Relaxed crystal structures

Sc2Co3Si (R-3m), relaxed in r2SCAN:
{"group": "R-3m", "cell": {"a": 4.947, "c": 11.642}, "sites": [["Sc", "6c", 0, 0, 0.3775], ["Co", "9d", 0.5, 0, 0.5], ["Si", "3a", 0, 0, 0]]}

Sc3Co4Al (R-3m), relaxed in r2SCAN:
{"group": "R-3m", "cell": {"a": 4.34, "c": 20.964}, "sites": [["Al", "3a", 0, 0, 0], ["Sc", "3b", 0, 0, 0.5], ["Sc", "6c", 0, 0, 0.2534], ["Co", "6c", 0, 0, 0.1221], ["Co", "6c", 0, 0, 0.3736]]}

Sc2CoRh (Fm-3m), relaxed in r2SCAN:
{"group": "Fm-3m", "cell": {"a": 6.366}, "sites": [["Co", "4a", 0, 0, 0], ["Rh", "4b", 0.5, 0.5, 0.5], ["Sc", "8c", 0.25, 0.25, 0.25]]}

Sc3Co4Al (P4/mmm), relaxed in r2SCAN:
{"group": "P4/mmm", "cell": {"a": 3.097, "c": 12.075}, "sites": [["Al", "1a", 0, 0, 0], ["Sc", "1b", 0, 0, 0.5], ["Sc", "2g", 0, 0, 0.241], ["Co", "2h", 0.5, 0.5, 0.1084], ["Co", "2h", 0.5, 0.5, 0.3708]]}

Sc3Co4Al (I4/mmm), relaxed in r2SCAN:
{"group": "I4/mmm", "cell": {"a": 4.368, "c": 12.071}, "sites": [["Al", "2a", 0, 0, 0], ["Sc", "2b", 0, 0, 0.5], ["Sc", "4e", 0, 0, 0.2445], ["Co", "8g", 0, 0.5, 0.12]]}

Sc3Co4Al (I4/mmm), relaxed in PBE:
{"group": "I4/mmm", "cell": {"a": 4.318, "c": 12.199}, "sites": [["Al", "2a", 0, 0, 0], ["Sc", "2b", 0, 0, 0.5], ["Sc", "4e", 0, 0, 0.2442], ["Co", "8g", 0, 0.5, 0.1208]]}
